Relaxed crystal structures

Ag2MgGeTe4 (I-42m), relaxed in HSE06:
{"group": "I-42m", "cell": {"a": 6.34, "c": 12.778}, "sites": [["Ag", "4d", 0, 0.5, 0.25], ["Mg", "2a", 0, 0, 0], ["Ge", "2b", 0, 0, 0.5], ["Te", "8i", 0.2341, 0.2341, 0.3786]]}

Ag2MgGeTe4 (I-4), relaxed in HSE06:
{"group": "I-4", "cell": {"a": 6.425, "c": 12.442}, "sites": [["Ag", "2a", 0, 0, 0], ["Ag", "2c", 0, 0.5, 0.25], ["Ge", "2b", 0, 0, 0.5], ["Mg", "2d", 0, 0.5, 0.75], ["Te", "8g", 0.2352, 0.2341, 0.6205]]}

Cu2MgGeTe4 (I-42m), relaxed in HSE06:
{"group": "I-42m", "cell": {"a": 6.187, "c": 11.97}, "sites": [["Cu", "4d", 0, 0.5, 0.25], ["Mg", "2a", 0, 0, 0], ["Ge", "2b", 0, 0, 0.5], ["Te", "8i", 0.236, 0.236, 0.3661]]}

Cd2Ge2As3P (C2), relaxed in HSE06:
{"group": "C2", "cell": {"a": 12.601, "b": 5.947, "c": 5.909, "beta": 117.44}, "sites": [["Cd", "4c", 0.1209, 0, 0.8618], ["Ge", "4c", 0.1233, 0.5129, 0.378], ["As", "2a", 0, 0.289, 0], ["As", "4c", 0.2504, 0.2608, 0.7228], ["P", "2b", 0, 0.7225, 0.5]]}
